Relaxed crystal structures

Cu2GeO4 (I41/amd), relaxed in r2SCAN+U:
{"group": "I4_1/amd", "origin": 2, "cell": {"a": 5.584, "c": 9.555}, "sites": [["Ge", "4a", 0, 0.75, 0.125], ["Cu", "8d", 0, 0, 0.5], ["O", "16h", 0, 0.4921, 0.2328]]}

Cu3(AsO4)2 (P21/c), relaxed in r2SCAN+U:
{"group": "P2_1/c", "cell": {"a": 5.977, "b": 7.79, "c": 6.312, "beta": 100.07}, "sites": [["Cu", "2b", 0.5, 0, 0], ["Cu", "4e", 0.7796, 0.2446, 0.7432], ["As", "4e", 0.2526, 0.3795, 0.0074], ["O", "4e", 0.4883, 0.247, 0.0327], ["O", "4e", 0.2441, 0.497, 0.7841], ["O", "4e", 0.2746, 0.5033, 0.2353], ["O", "4e", 0.0194, 0.2558, 0.9926]]}

CuSiO3 (Pbcm), relaxed in r2SCAN+U:
{"group": "Pbcm", "cell": {"a": 4.972, "b": 8.699, "c": 5.395}, "sites": [["Cu", "4a", 0, 0, 0], ["Si", "4d", 0.477, 0.154, 0.25], ["O", "4d", 0.278, 1.0047, 0.25], ["O", "4d", 0.7913, 0.1059, 0.25], ["O", "4c", 0.4012, 0.25, 0]]}

CuGeO3 (Pbcm), relaxed in r2SCAN+U:
{"group": "Pbcm", "cell": {"a": 5.041, "b": 8.45, "c": 5.653}, "sites": [["Cu", "4a", 0, 0, 0], ["Ge", "4d", 0.4701, 0.15, 0.25], ["O", "4d", 0.2686, 0.9784, 0.25], ["O", "4d", 0.8059, 0.1075, 0.25], ["O", "4c", 0.348, 0.25, 0]]}

CuSiO3 (Cmcm), relaxed in r2SCAN+U:
{"group": "Cmcm", "cell": {"a": 9.98, "b": 8.556, "c": 5.396}, "sites": [["Cu", "8f", 0, 0.1865, 0.0016], ["Si", "8g", 0.286, 0.9061, 0.25], ["O", "8g", 0.1257, 0.8763, 0.25], ["O", "8g", 0.1303, 0.2428, 0.25], ["O", "8e", 0.3294, 0, 0]]}

CuSiO3 (P21/m), relaxed in r2SCAN+U:
{"group": "P2_1/m", "cell": {"a": 6.768, "b": 5.396, "c": 6.344, "beta": 98.68}, "sites": [["Cu", "4f", 0.185, 0.0016, 0.188], ["Si", "2e", 0.1869, 0.25, 0.6237], ["Si", "2e", 0.3828, 0.75, 0.8027], ["O", "4f", 0.3227, 0.0006, 0.6645], ["O", "2e", 0.0125, 0.25, 0.7742], ["O", "2e", 0.2729, 0.75, 0.0119], ["O", "2e", 0.0936, 0.25, 0.3709], ["O", "2e", 0.6244, 0.75, 0.865]]}

Cu2B2O5 (C2/m), relaxed in r2SCAN+U:
{"group": "C2/m", "cell": {"a": 8.116, "b": 9.564, "c": 5.764, "beta": 110.97}, "sites": [["Cu", "4i", 0.1872, 0, 0.947], ["Cu", "4i", 0.2092, 0, 0.4671], ["B", "8j", 0.1523, 0.2708, 0.1679], ["O", "8j", 0.1755, 0.1301, 0.1991], ["O", "8j", 0.2869, 0.3623, 0.2871], ["O", "4g", 0, 0.3285, 0]]}

CuSiO3 (Cmc21), relaxed in r2SCAN+U:
{"group": "Cmc2_1", "cell": {"a": 5.563, "b": 10.292, "c": 8.149}, "sites": [["Cu", "8b", 0.2501, 0.2517, 0], ["Si", "4a", 0, -0.0115, 0.133], ["Si", "4a", 0, 0.5522, 0.2396], ["O", "8b", 0.2527, -0.0361, 0.2359], ["O", "4a", 0, 0.1369, 0.069], ["O", "4a", 0, 0.6373, 0.0711], ["O", "4a", 0, 0.8802, 0.9872], ["O", "4a", 0, 0.6453, 0.3998]]}
